Relaxed point defects in MgAlInTe4 (I-4)

Each is one defect in a periodic cell, named by the atoms that it adds and removes. Nearby atoms may have rearranged, and its site needn't be the most stable one. Unless it was free, the lattice is the bulk crystal's, which may come from another functional.

Al in place of one Te atom (Al9In8Mg8Te31, charge +2, atomic moments summing to 0.5 μB), relaxed in r2SCAN+rVV10:
56
Lattice="-12.3959 0 0 0 -12.3959 0 -6.1979 -6.1979 12.2138" pbc="T T T"
Mg -6.144 -12.398 0.043
Al -9.337 -3.076 0.016
Al -3.144 -3.112 0
Al -3.038 -9.257 0.078
Mg -12.416 -6.244 0.063
Te -4.415 -10.911 1.629
Te -8.059 -7.617 1.579
Te -4.408 -4.753 1.615
Te -10.627 -4.701 1.61
Te -7.982 -1.444 1.635
Te -1.859 -1.438 1.617
Te -1.495 -7.923 1.705
Al -9.879 -11.831 2.732
In -11.962 -9.733 2.98
In -6.187 -9.229 2.955
In -12.465 -3.114 2.98
In -6.179 -3.15 3.108
Te -4.627 -13.674 4.5
Te -14.02 -11.086 4.503
Te -7.902 -10.897 4.541
Te -10.809 -7.51 4.485
Te -4.627 -7.481 4.467
Te -7.871 -4.887 4.498
Te -14.063 -4.812 4.507
Te -10.856 -13.721 4.567
Mg -3.087 -9.263 5.995
Al -12.421 -6.185 6.043
Mg -15.492 -15.412 6.113
Al -6.255 -12.409 6.092
Al -6.243 -6.196 6.096
Mg -9.252 -3.121 6.135
Al -12.491 -12.312 6.175
Mg -9.413 -9.126 6.207
Te -4.958 -10.665 7.593
Te -4.923 -4.518 7.642
Te -7.554 -13.982 7.72
Te -11.107 -10.731 7.74
Te -13.731 -7.819 7.65
Te -11.151 -4.512 7.653
Te -13.724 -13.988 7.777
Te -7.529 -7.786 7.766
In -15.531 -12.236 9.04
In -15.554 -6.19 8.997
In -9.378 -6.127 9.107
In -9.339 -12.358 9.189
Te -17.116 -14.103 10.509
Te -13.86 -16.946 10.577
Te -7.713 -16.765 10.579
Te -13.908 -10.559 10.632
Te -17.072 -7.973 10.565
Te -10.933 -7.946 10.613
Te -10.885 -14.155 10.697
Te -7.684 -10.648 10.676
Al -15.133 -15.109 11.767
Mg -6.574 -6.502 11.843
Mg -12.39 -12.326 12.194

Al in place of one Te atom (Al9In8Mg8Te31, charge +4, atomic moments summing to 0.4 μB), relaxed in r2SCAN+rVV10:
56
Lattice="-12.3959 0 0 0 -12.3959 0 -6.1979 -6.1979 12.2138" pbc="T T T"
Te -1.823 -7.558 1.414
Te -7.845 -1.539 1.424
Te -4.349 -10.897 1.611
Te -8.039 -7.59 1.573
Te -4.419 -4.763 1.602
Te -10.607 -4.74 1.59
Te -1.905 -1.445 1.6
In -6.097 -9.152 2.867
In -12.56 -3.22 2.855
In -6.137 -3.189 3.113
In -12.908 -8.829 3.446
Al -8.515 -13.259 3.905
Te -4.626 -13.652 4.47
Te -14.091 -11.072 4.477
Te -4.586 -7.485 4.498
Te -10.808 -7.403 4.478
Te -14.09 -4.855 4.508
Te -7.866 -4.897 4.486
Te -10.996 -13.875 4.589
Te -7.759 -10.813 4.586
Mg -3.138 -15.426 6.073
Al -6.197 -12.393 6.14
Mg -3.187 -9.28 6.136
Al -6.225 -6.181 6.092
Al -12.437 -6.098 6.127
Al -12.45 -12.241 6.17
Mg -9.458 -9.153 6.185
Mg -9.267 -3.167 6.166
Te -4.936 -4.501 7.648
Te -13.728 -13.968 7.661
Te -7.567 -13.972 7.703
Te -4.965 -10.704 7.716
Te -13.726 -7.811 7.662
Te -7.551 -7.8 7.691
Te -11.137 -4.494 7.722
Te -11.122 -10.688 7.752
In -15.5 -12.298 9.047
In -15.545 -6.155 8.995
In -9.359 -6.161 9.089
In -9.325 -12.342 9.165
Te -13.84 -16.901 10.535
Te -7.703 -16.759 10.534
Te -17.113 -14.161 10.484
Te -17.081 -7.948 10.522
Te -10.965 -14.124 10.581
Te -13.905 -10.567 10.583
Te -7.71 -10.565 10.61
Te -10.949 -7.95 10.581
Al -15.093 -15.076 11.748
Mg -6.661 -6.566 11.769
Al -9.339 -15.478 12.135
Mg -18.533 -12.345 12.102
Al -15.604 -9.343 12.132
Mg -12.246 -18.487 12.159
Mg -12.394 -12.31 12.162
Al -9.383 -9.31 12.195

In in place of one Te atom (Al8In9Mg8Te31, charge +1), relaxed in r2SCAN+rVV10:
56
Lattice="-12.3959 0 0 0 -12.3959 0 -6.1979 -6.1979 12.2138" pbc="T T T"
Al -3.073 -9.224 0.021
Al -9.747 -9.083 0.337
Te -7.787 -1.667 1.53
Te -4.403 -10.883 1.6
Te -8.001 -7.58 1.639
Te -1.738 -7.631 1.606
Te -10.654 -4.771 1.593
Te -4.391 -4.827 1.561
Te -1.848 -1.512 1.666
In -9.959 -12.082 2.283
In -11.808 -9.145 2.426
In -6.191 -9.23 2.978
In -12.459 -3.201 3.04
In -6.067 -3.242 3.153
Te -13.595 -10.86 4.179
Te -4.568 -13.701 4.498
Te -7.875 -10.987 4.459
Te -4.585 -7.524 4.502
Te -10.74 -7.43 4.527
Te -10.803 -13.917 4.622
Te -14.058 -4.896 4.564
Te -7.804 -4.89 4.563
Mg -15.292 -9.319 5.865
Al -6.233 -12.412 6.049
Al -12.396 -12.293 6.001
Mg -15.486 -15.465 6.128
Mg -9.332 -9.191 6.118
Al -12.404 -6.225 6.128
Al -6.175 -6.223 6.14
Mg -9.242 -3.205 6.252
Te -4.791 -10.721 7.475
Te -13.704 -13.931 7.631
Te -7.524 -13.966 7.721
Te -11.085 -10.73 7.655
Te -13.76 -7.819 7.73
Te -7.487 -7.836 7.749
Te -4.887 -4.543 7.707
Te -11.139 -4.592 7.788
In -15.544 -12.37 9.081
In -9.364 -12.365 9.143
In -15.534 -6.166 9.181
In -9.293 -6.207 9.168
Te -7.748 -10.542 10.546
Te -10.928 -14.202 10.588
Te -17.218 -14.056 10.592
Te -13.906 -10.649 10.578
Te -17.11 -8.01 10.649
Te -10.959 -7.922 10.642
Te -7.651 -16.826 10.679
Te -14.307 -16.808 11.043
Mg -6.387 -6.413 12.127
Mg -12.389 -18.497 12.211
Mg -12.423 -12.429 12.151
Mg -6.321 -12.298 12.151
Al -15.511 -9.39 12.204
Al -9.359 -9.303 12.207

In in place of one Te atom (Al8In9Mg8Te31, charge +3), relaxed in r2SCAN+rVV10:
56
Lattice="-12.3959 0 0 0 -12.3959 0 -6.1979 -6.1979 12.2138" pbc="T T T"
Te -1.803 -7.593 1.471
Te -7.89 -1.525 1.498
Te -4.374 -10.941 1.626
Te -8.004 -7.668 1.637
Te -10.58 -4.745 1.606
Te -4.456 -4.724 1.618
Te -1.834 -1.502 1.644
In -9.894 -11.749 2.3
In -6.123 -9.269 3.01
In -12.424 -3.165 2.995
In -6.189 -3.141 3.132
In -12.84 -8.905 3.447
Te -10.809 -13.764 4.507
Te -4.613 -13.696 4.508
Te -14.059 -11.116 4.499
Te -7.828 -10.962 4.518
Te -10.774 -7.466 4.523
Te -4.555 -7.523 4.512
Te -14.024 -4.87 4.522
Te -7.836 -4.913 4.515
Mg -3.114 -15.477 6.086
Al -12.381 -12.358 6.127
Al -6.249 -12.448 6.111
Al -6.187 -6.209 6.105
Mg -9.255 -3.131 6.12
Mg -3.164 -9.319 6.152
Mg -9.342 -9.242 6.17
Al -12.407 -6.138 6.155
Te -13.698 -14.029 7.665
Te -7.537 -14.039 7.729
Te -4.958 -10.772 7.697
Te -11.092 -10.748 7.716
Te -13.703 -7.849 7.69
Te -7.496 -7.83 7.71
Te -11.08 -4.524 7.728
Te -4.901 -4.541 7.678
In -15.529 -6.206 9.04
In -15.492 -12.376 9.054
In -9.283 -6.185 9.119
In -9.312 -12.39 9.161
Te -13.806 -16.953 10.576
Te -7.672 -16.78 10.61
Te -17.078 -14.218 10.554
Te -10.942 -14.155 10.622
Te -13.898 -10.641 10.581
Te -7.679 -10.642 10.63
Te -17.079 -7.952 10.61
Te -10.872 -7.996 10.571
Al -15.114 -15.209 11.873
Mg -6.494 -6.441 11.987
Al -9.338 -15.508 12.195
Mg -18.502 -12.384 12.158
Mg -12.399 -12.361 12.202
Al -15.512 -9.347 12.175
Al -9.316 -9.337 12.211
Mg -12.251 -6.234 12.193

In in place of one Te atom (Al8In9Mg8Te31, charge -1), relaxed in r2SCAN+rVV10:
56
Lattice="-12.3959 0 0 0 -12.3959 0 -6.1979 -6.1979 12.2138" pbc="T T T"
Mg -12.401 -6.28 0.047
Al -3.154 -3.167 0.022
Al -9.099 -9.386 0.132
Al -3.025 -9.279 0.067
In -10.653 -11.222 1.265
Te -8.049 -1.388 1.515
Te -4.439 -10.899 1.605
Te -7.887 -7.581 1.629
Te -4.476 -4.756 1.633
Te -10.64 -4.677 1.58
Te -1.919 -1.538 1.65
Te -1.74 -7.701 1.687
In -12.208 -9.526 2.925
In -12.426 -3.077 3.048
In -6.267 -3.055 2.997
In -6.149 -9.219 3.071
Te -4.637 -13.709 4.49
Te -10.846 -13.629 4.477
Te -7.838 -10.976 4.497
Te -10.827 -7.503 4.522
Te -7.842 -4.822 4.517
Te -14.095 -10.998 4.589
Te -4.559 -7.488 4.602
Te -13.998 -4.827 4.568
Mg -9.325 -15.414 6.055
Mg -3.117 -15.442 6.106
Al -6.245 -12.385 6.075
Al -12.485 -12.337 6.106
Mg -9.336 -9.207 6.098
Al -12.355 -6.175 6.13
Al -6.21 -6.135 6.125
Mg -15.49 -9.266 6.204
Te -13.729 -14.003 7.722
Te -7.523 -14.025 7.693
Te -11.068 -10.755 7.686
Te -4.924 -10.796 7.702
Te -13.694 -7.767 7.744
Te -7.528 -7.78 7.71
Te -11.031 -4.515 7.695
Te -4.876 -4.519 7.716
In -9.296 -12.383 9.127
In -15.548 -12.419 9.18
In -15.466 -6.123 9.182
In -9.277 -6.138 9.178
Te -17.075 -8.086 10.419
Te -13.744 -16.762 10.516
Te -10.835 -14.186 10.627
Te -13.879 -10.65 10.619
Te -10.894 -7.954 10.627
Te -7.612 -16.903 10.745
Te -7.69 -10.665 10.672
Te -17.006 -14.218 10.753
Mg -12.39 -18.545 12.163
Mg -12.353 -12.416 12.173
Al -15.519 -9.287 12.154
Mg -6.28 -6.601 12.174

In in place of one Te atom (Al8In9Mg8Te31, charge -3), relaxed in r2SCAN+rVV10:
56
Lattice="-12.3959 0 0 0 -12.3959 0 -6.1979 -6.1979 12.2138" pbc="T T T"
Mg -6.043 -6.131 0.012
Al -3.086 -3.307 0.042
Mg -6.322 -12.38 0.071
Al -9.134 -9.361 0.05
Al -3.028 -9.291 0.062
Mg -12.377 -6.265 0.082
Al -9.38 -2.854 0.053
In -10.556 -11.251 1.164
Te -7.876 -7.558 1.548
Te -4.469 -10.888 1.611
Te -4.065 -5.096 1.614
Te -10.644 -4.601 1.604
Te -1.898 -1.537 1.571
Te -8.466 -0.928 1.608
Te -1.505 -7.946 1.694
In -6.289 -3.136 2.418
In -11.973 -9.794 3.057
In -6.194 -9.196 3.059
In -12.461 -3.039 3.071
Te -4.716 -13.8 4.421
Te -10.851 -7.501 4.521
Te -7.756 -4.836 4.484
Te -10.86 -13.714 4.616
Te -14.065 -11.077 4.606
Te -7.822 -10.947 4.552
Te -4.585 -7.508 4.619
Te -14.045 -4.781 4.602
Al -6.166 -12.413 6.026
Mg -9.248 -3.145 6.044
Mg -3.18 -15.35 6.114
Mg -9.353 -9.187 6.11
Al -12.394 -6.165 6.11
Al -6.27 -6.142 6.133
Al -12.487 -12.378 6.191
Mg -15.474 -9.285 6.159
Te -7.51 -14.02 7.653
Te -11.056 -10.763 7.729
Te -4.91 -10.765 7.664
Te -13.711 -7.773 7.73
Te -11.072 -4.522 7.672
Te -4.873 -4.542 7.713
Te -13.78 -13.964 7.822
Te -7.583 -7.794 7.755
In -9.248 -12.41 9.13
In -9.423 -6.209 9.198
In -15.488 -6.13 9.198
In -15.517 -12.252 9.26
Te -17.14 -8.055 10.411
Te -13.724 -16.789 10.498
Te -7.738 -16.894 10.623
Te -10.834 -14.176 10.627
Te -7.597 -10.679 10.601
Te -16.986 -14.126 10.708
Te -13.884 -10.501 10.798
Te -10.946 -8.01 10.778
Mg -6.32 -6.408 12.103

In in place of one Te atom (Al8In9Mg8Te31, charge +2, atomic moments summing to 0.6 μB), relaxed in r2SCAN+rVV10:
56
Lattice="-12.3959 0 0 0 -12.3959 0 -6.1979 -6.1979 12.2138" pbc="T T T"
Al -3.09 -9.25 0.037
Mg -0.014 -6.223 0.025
Al -9.319 -3.129 0.004
Mg -6.092 -0.038 0.029
Te -4.392 -10.916 1.623
Te -1.673 -7.757 1.648
Te -8.018 -7.646 1.63
Te -4.4 -4.776 1.604
Te -10.619 -4.738 1.608
Te -7.896 -1.536 1.572
Te -1.858 -1.493 1.638
In -9.947 -11.662 2.383
In -12.233 -9.509 2.983
In -6.128 -9.245 3.015
In -12.438 -3.143 3.01
In -6.152 -3.185 3.116
Te -10.839 -13.732 4.527
Te -4.62 -13.7 4.508
Te -14.051 -11.1 4.516
Te -7.843 -10.911 4.549
Te -10.815 -7.52 4.503
Te -4.575 -7.48 4.511
Te -7.848 -4.904 4.513
Te -14.05 -4.848 4.517
Mg -3.099 -15.451 6.105
Al -12.46 -12.351 6.138
Al -6.247 -12.425 6.102
Mg -3.087 -9.281 6.064
Al -12.424 -6.199 6.083
Al -6.217 -6.2 6.116
Mg -9.267 -3.115 6.108
Mg -9.37 -9.166 6.187
Te -4.934 -10.721 7.639
Te -13.709 -14.028 7.736
Te -7.554 -14.008 7.719
Te -11.102 -10.75 7.706
Te -13.719 -7.833 7.699
Te -11.116 -4.538 7.669
Te -4.913 -4.523 7.676
Te -7.503 -7.806 7.759
In -15.519 -12.329 9.049
In -15.545 -6.193 9.035
In -9.329 -6.149 9.113
In -9.341 -12.373 9.167
Te -13.827 -16.957 10.6
Te -7.699 -16.763 10.604
Te -17.099 -14.168 10.568
Te -10.927 -14.162 10.648
Te -13.915 -10.617 10.606
Te -7.674 -10.649 10.629
Te -10.896 -7.973 10.592
Te -17.073 -7.942 10.631
Al -15.11 -15.157 11.84
Mg -6.553 -6.455 11.943
Mg -12.397 -12.351 12.195
Al -9.32 -9.339 12.198

In in place of one Mg atom (Al16In17Mg15Te64, charge +1), relaxed in r2SCAN+rVV10:
112
Lattice="0 -12.3959 -12.2138 -12.3959 0 -12.2138 12.3959 0 -12.2138" pbc="T T T"
Te -1.62 -11.078 -32.108
Mg -3.102 -9.292 -30.522
Mg 3.098 -9.296 -30.518
Te -4.877 -10.774 -28.934
Te 1.321 -10.765 -28.924
Te -1.312 -7.825 -28.935
In 3.099 -6.215 -27.489
Te -7.686 -10.642 -26.015
Te -1.483 -10.629 -26.019
Te 4.714 -10.624 -26.023
Te -4.71 -7.961 -26.014
Te 1.484 -7.97 -26.012
Te -1.466 -4.432 -26.03
Mg 6.184 -12.394 -24.432
Al -3.093 -9.297 -24.429
Al 3.102 -9.301 -24.426
Al 9.277 -9.287 -24.388
Mg -6.197 -6.2 -24.423
Mg -0.005 -6.212 -24.426
Al 3.127 -3.107 -24.389
Te -10.617 -10.911 -22.811
Te -4.418 -10.923 -22.839
Te 1.781 -10.926 -22.836
Te 7.973 -10.937 -22.828
Te -7.994 -7.679 -22.823
Te -1.786 -7.668 -22.827
Te 4.428 -7.676 -22.832
Te -4.398 -4.713 -22.833
Te 1.771 -4.727 -22.836
Te -1.781 -1.481 -22.801
In -6.186 -9.297 -21.39
In 0 -9.301 -21.396
In 6.195 -9.298 -21.37
In 6.2 -3.106 -21.371
In 12.358 -9.275 -21.328
In 0.037 -3.125 -21.33
Te -1.62 -11.065 -19.924
Te 4.579 -11.076 -19.916
Te -7.813 -11.048 -19.908
Te -10.773 -7.529 -19.907
Te -4.586 -7.522 -19.919
Te 1.606 -7.535 -19.909
Te 7.815 -7.532 -19.908
Te -7.81 -4.876 -19.917
Te -1.627 -4.871 -19.908
Te 4.58 -4.869 -19.904
Te -4.586 -1.352 -19.907
Te 1.618 -1.322 -19.897
Al 0.003 -12.394 -18.348
Al 6.203 -12.391 -18.324
Mg -3.102 -9.295 -18.341
Mg 3.103 -9.297 -18.33
Al -6.194 -6.196 -18.321
Al 0.007 -6.195 -18.317
Al 6.201 -6.198 -18.319
Al 12.394 -6.196 -18.316
Mg -3.099 -3.104 -18.304
Mg 3.101 -3.106 -18.309
Al 0.002 0.001 -18.295
Te -4.884 -10.753 -16.729
Te 1.303 -10.764 -16.733
Te -7.51 -7.822 -16.726
Te -1.337 -7.821 -16.736
Te 4.878 -7.828 -16.732
Te -11.057 -4.571 -16.728
Te -4.885 -4.571 -16.717
Te 1.313 -4.569 -16.713
Te 7.519 -4.567 -16.725
Te -7.511 -1.642 -16.736
Te -1.321 -1.631 -16.718
Te 4.878 -1.62 -16.729
In 3.127 -12.363 -15.338
In -3.1 -6.187 -15.274
In 3.102 -6.201 -15.286
In 9.294 -6.202 -15.287
In -3.098 -0.003 -15.268
In 3.097 -0.004 -15.268
Te -1.505 -10.619 -13.836
Te -4.703 -7.981 -13.808
Te 1.465 -7.969 -13.813
Te -7.694 -4.419 -13.812
Te -1.485 -4.431 -13.801
Te 4.708 -4.441 -13.799
Te -10.891 -1.779 -13.833
Te -4.715 -1.777 -13.806
Te 1.481 -1.772 -13.802
Te 7.684 -1.759 -13.804
Al 3.108 -9.273 -12.247
Mg -6.199 -6.199 -12.216
Mg 0.005 -6.188 -12.212
Al -3.095 -3.093 -12.212
Al 3.098 -3.098 -12.214
Al 9.297 -3.117 -12.25
Mg -6.185 -0.008 -12.216
Mg -0.001 -0.001 -12.215
Te -1.77 -7.668 -10.614
Te -4.427 -4.718 -10.627
Te 1.785 -4.726 -10.619
Te -7.974 -1.457 -10.604
Te -1.78 -1.469 -10.615
Te 4.418 -1.471 -10.618
In -0.001 -3.101 -9.18
In 6.188 -3.104 -9.177
Te -1.61 -4.868 -7.696
Te -4.583 -1.326 -7.703
Te 1.618 -1.335 -7.71
Mg -3.104 -3.102 -6.117
Mg 3.103 -3.101 -6.127
Al -6.198 -0.002 -6.111
Te -1.305 -1.628 -4.529
In -3.126 -0.038 -3.124
In -0.001 0 -0.013

Al in place of one Mg atom (Al17In16Mg15Te64, charge +1), relaxed in r2SCAN+rVV10:
112
Lattice="0 -12.3959 -12.2138 -12.3959 0 -12.2138 12.3959 0 -12.2138" pbc="T T T"
Te -1.633 -11.085 -32.097
Al 0 -12.395 -30.502
Mg 3.102 -9.297 -30.51
Te -4.89 -10.77 -28.927
Te 1.317 -10.761 -28.922
Te -1.314 -7.831 -28.939
In 3.095 -6.209 -27.491
Te -7.684 -10.637 -26.024
Te -1.489 -10.629 -26.016
Te 4.714 -10.624 -26.022
Te -4.714 -7.954 -26.01
Te 1.486 -7.965 -26.01
Te -1.467 -4.435 -26.039
Mg 6.19 -12.386 -24.43
Al -3.098 -9.294 -24.428
Al 3.102 -9.3 -24.424
Al 9.309 -9.316 -24.374
Mg -6.199 -6.198 -24.411
Mg -0.009 -6.207 -24.426
Al 3.086 -3.08 -24.375
Te -10.728 -10.98 -22.9
Te -1.67 -1.413 -22.897
Te -4.422 -10.927 -22.844
Te 1.78 -10.924 -22.836
Te 7.977 -10.942 -22.812
Te -8.018 -7.711 -22.841
Te -1.788 -7.665 -22.83
Te 4.427 -7.668 -22.839
Te -4.382 -4.683 -22.842
Te 1.775 -4.732 -22.827
In -6.193 -9.298 -21.396
In -0.001 -9.296 -21.397
In 6.194 -9.295 -21.375
In 12.342 -9.3 -21.34
In 0.054 -3.096 -21.34
Te -1.62 -11.063 -19.928
Te 4.581 -11.069 -19.911
Te -7.805 -11.043 -19.9
Te -10.782 -7.555 -19.914
Te -4.591 -7.518 -19.927
Te 1.606 -7.522 -19.922
Te 7.81 -7.532 -19.905
Te -7.807 -4.878 -19.926
Te 4.584 -4.864 -19.907
Te -1.614 -4.841 -19.916
Te -4.592 -1.352 -19.9
Te 1.632 -1.31 -19.884
Al 6.194 -12.392 -18.315
Mg -3.103 -9.291 -18.348
Mg 3.101 -9.282 -18.339
Mg 9.283 -9.295 -18.303
Al -6.198 -6.197 -18.321
Al 0.004 -6.193 -18.323
Al 6.197 -6.197 -18.318
Al 12.391 -6.201 -18.323
Mg -3.104 -3.099 -18.297
Mg 3.112 -3.101 -18.304
Al 6.2 -0.002 -18.315
Te 1.292 -10.744 -16.754
Te -4.859 -10.762 -16.719
Te -7.506 -7.824 -16.717
Te -1.339 -7.821 -16.741
Te 4.876 -7.827 -16.73
Te -11.06 -4.574 -16.738
Te -4.893 -4.57 -16.714
Te 1.312 -4.564 -16.724
Te 7.515 -4.567 -16.726
Te -7.54 -1.63 -16.722
Te -1.32 -1.633 -16.712
Te 4.887 -1.624 -16.716
In 3.09 -12.344 -15.329
In -3.097 -6.188 -15.277
In 3.102 -6.192 -15.29
In 9.292 -6.202 -15.291
In -3.102 0.001 -15.272
In 3.099 -0.002 -15.271
Te -4.665 -7.999 -13.797
Te 1.465 -7.96 -13.827
Te -7.732 -4.398 -13.797
Te -1.488 -4.432 -13.795
Te 4.714 -4.44 -13.795
Te -4.714 -1.772 -13.81
Te 1.486 -1.768 -13.802
Te 7.683 -1.759 -13.809
Te -1.429 -10.738 -13.734
Te -10.968 -1.658 -13.735
Al 3.075 -9.308 -12.265
Al 9.32 -3.087 -12.263
Mg -6.199 -6.199 -12.231
Mg 0.008 -6.188 -12.212
Al -3.103 -3.094 -12.21
Al 3.096 -3.101 -12.214
Mg -6.192 -0.011 -12.218
Mg -0.001 -0.001 -12.214
Te -1.776 -7.662 -10.611
Te -4.43 -4.726 -10.629
Te 1.786 -4.73 -10.616
Te -7.979 -1.452 -10.597
Te -1.784 -1.469 -10.618
Te 4.417 -1.468 -10.627
In -6.195 -3.101 -9.16
In -0.001 -3.1 -9.183
In 6.189 -3.097 -9.181
Te -1.607 -4.872 -7.707
Te -4.581 -1.325 -7.696
Te 1.618 -1.333 -7.713
Mg -3.103 -3.113 -6.123
Mg 3.101 -3.105 -6.133
Al -0.001 0.001 -6.138
Te -1.294 -1.65 -4.541
In -3.093 -0.052 -3.115
Al 0 0 0

Mg in place of one In atom (Al16In15Mg17Te64, charge -1), relaxed in r2SCAN+rVV10:
112
Lattice="0 -12.3959 -12.2138 -12.3959 0 -12.2138 12.3959 0 -12.2138" pbc="T T T"
Te -1.595 -11.06 -32.144
Al -0.046 -12.379 -30.551
Mg -3.062 -9.34 -30.564
Al -6.189 -12.393 -30.537
Te 1.314 -10.769 -28.953
Te -1.317 -7.819 -28.96
Te -4.874 -10.766 -28.94
In 3.082 -12.387 -27.51
Te -7.676 -10.624 -26.029
Te -1.488 -10.632 -26.021
Te 4.7 -10.634 -26.02
Te -4.7 -7.957 -26.018
Te 1.488 -7.959 -26.021
Te -1.488 -4.435 -26.018
Mg -12.353 -12.354 -24.399
Mg -6.214 -12.393 -24.423
Mg 6.198 -12.393 -24.436
Al -9.312 -9.338 -24.407
Al -3.099 -9.302 -24.428
Al 3.101 -9.287 -24.43
Mg 0.005 -6.193 -24.431
Te 7.97 -10.917 -22.858
Te -7.971 -7.672 -22.852
Te -10.629 -10.894 -22.817
Te -4.424 -10.922 -22.833
Te 1.775 -10.92 -22.843
Te -1.777 -7.67 -22.838
Te 4.422 -7.669 -22.829
Te -4.423 -4.717 -22.845
Te 1.776 -4.722 -22.833
Te -1.771 -1.463 -22.843
In -6.213 -9.293 -21.39
In 0.001 -9.296 -21.387
In 6.214 -9.3 -21.39
In 0.004 -3.083 -21.385
Te -1.608 -11.058 -19.902
Te 4.591 -11.06 -19.913
Te -7.818 -11.05 -19.9
Te -10.8 -7.531 -19.926
Te -4.59 -7.532 -19.912
Te 1.61 -7.534 -19.903
Te 7.819 -7.54 -19.902
Te -7.817 -4.873 -19.924
Te -1.61 -4.858 -19.913
Te 4.593 -4.86 -19.904
Te -4.579 -1.322 -19.925
Te 1.605 -1.336 -19.89
Al -6.207 -12.386 -18.32
Mg -9.334 -9.251 -18.346
Mg -3.102 -9.29 -18.318
Mg 3.103 -9.303 -18.318
Al -12.346 -6.207 -18.335
Al -6.205 -6.197 -18.323
Al -0.006 -6.194 -18.317
Al 6.207 -6.203 -18.323
Mg -9.3 -3.111 -18.324
Mg -3.097 -3.085 -18.324
Mg 3.098 -3.097 -18.32
Te -4.877 -10.767 -16.727
Te 1.323 -10.766 -16.719
Te -7.521 -7.823 -16.728
Te -1.322 -7.824 -16.725
Te 4.876 -7.822 -16.731
Te -11.08 -4.554 -16.707
Te -4.88 -4.564 -16.737
Te 1.325 -4.576 -16.725
Te 7.516 -4.573 -16.722
Te -7.518 -1.629 -16.741
Te -1.316 -1.637 -16.715
Te 4.877 -1.622 -16.726
In -3.091 -12.379 -15.267
In -9.292 -6.186 -15.286
In -3.108 -6.195 -15.273
In 3.092 -6.212 -15.267
In 9.313 -6.206 -15.297
In -9.286 -0.002 -15.271
In -3.102 -0.01 -15.287
Te -1.492 -10.627 -13.79
Te -4.719 -7.967 -13.816
Te 1.495 -7.964 -13.79
Te -7.68 -4.431 -13.787
Te -1.488 -4.437 -13.8
Te 4.707 -4.43 -13.808
Te -10.906 -1.758 -13.797
Te -4.716 -1.765 -13.788
Te 1.488 -1.763 -13.803
Te 7.689 -1.765 -13.808
Al -3.08 -9.25 -12.194
Mg -6.183 -6.201 -12.21
Mg -0.04 -6.235 -12.187
Mg 6.198 -6.198 -12.22
Al -9.295 -3.088 -12.205
Al -3.098 -3.106 -12.207
Al 3.093 -3.104 -12.212
Al 9.306 -3.089 -12.214
Mg -0.006 -0.004 -12.218
Te -1.765 -7.692 -10.604
Te -4.409 -4.731 -10.607
Te 1.772 -4.73 -10.631
Te -7.988 -1.462 -10.601
Te -1.778 -1.473 -10.616
Te 4.422 -1.475 -10.626
Mg 0 -9.293 -9.159
In -6.197 -3.098 -9.189
In -0.004 -3.114 -9.171
In 6.198 -3.098 -9.16
Te -1.604 -4.858 -7.674
Te -4.594 -1.334 -7.688
Te 1.611 -1.337 -7.699
Mg -3.099 -3.097 -6.103
Al 0.009 0.001 -6.102
Te -1.325 -1.617 -4.515
